Relaxed crystal structures

TiV2 (P-3m1), relaxed in r2SCAN+rVV10:
{"group": "P-3m1", "cell": {"a": 4.305, "c": 2.794}, "sites": [["Ti", "1a", 0, 0, 0], ["V", "2d", "1/3", "2/3", 0.3651]]}

TiTa2 (P-3m1), relaxed in r2SCAN+rVV10:
{"group": "P-3m1", "cell": {"a": 4.619, "c": 2.856}, "sites": [["Ti", "1a", 0, 0, 0], ["Ta", "2d", "1/3", "2/3", 0.3504]]}

TiNb2 (P21/m), relaxed in r2SCAN+rVV10:
{"group": "P2_1/m", "cell": {"a": 8.207, "b": 4.545, "c": 2.819, "beta": 88.76}, "sites": [["Ti", "2e", 0.0822, 0.25, 0.7908], ["Nb", "2e", 0.7527, 0.25, 0.537], ["Nb", "2e", 0.4135, 0.25, 0.1662]]}

TiMo2 (P-3m1), relaxed in r2SCAN+rVV10:
{"group": "P-3m1", "cell": {"a": 4.397, "c": 2.795}, "sites": [["Ti", "1a", 0, 0, 0], ["Mo", "2d", "1/3", "2/3", 0.3523]]}

TiNb2 (P-3m1), relaxed in r2SCAN+rVV10:
{"group": "P-3m1", "cell": {"a": 4.569, "c": 11.694}, "sites": [["Ti", "2d", "1/3", "2/3", 0.9592], ["Ti", "2c", 0, 0, 0.1221], ["Nb", "2d", "1/3", "2/3", 0.2051], ["Nb", "2d", "1/3", "2/3", 0.7117], ["Nb", "2c", 0, 0, 0.3735], ["Nb", "2d", "1/3", "2/3", 0.4592]]}

TiNb2 (P-3m1), no spin, relaxed in r2SCAN+rVV10:
{"group": "P-3m1", "cell": {"a": 4.603, "c": 11.476}, "sites": [["Ti", "2d", "1/3", "2/3", 0.9579], ["Ti", "2c", 0, 0, 0.1248], ["Nb", "2d", "1/3", "2/3", 0.2026], ["Nb", "2d", "1/3", "2/3", 0.7128], ["Nb", "2c", 0, 0, 0.3742], ["Nb", "2d", "1/3", "2/3", 0.4581]]}

TiNb2 (P21/m), relaxed in r2SCAN+rVV10:
{"group": "P2_1/m", "cell": {"a": 16.137, "b": 4.598, "c": 2.84, "beta": 90.37}, "sites": [["Ti", "2e", 0.0413, 0.25, 0.0118], ["Ti", "2e", 0.1194, 0.75, 0.4981], ["Nb", "2e", 0.2052, 0.25, 0.8784], ["Nb", "2e", 0.2877, 0.75, 0.1709], ["Nb", "2e", 0.373, 0.25, 0.5047], ["Nb", "2e", 0.4575, 0.75, 0.8401]]}
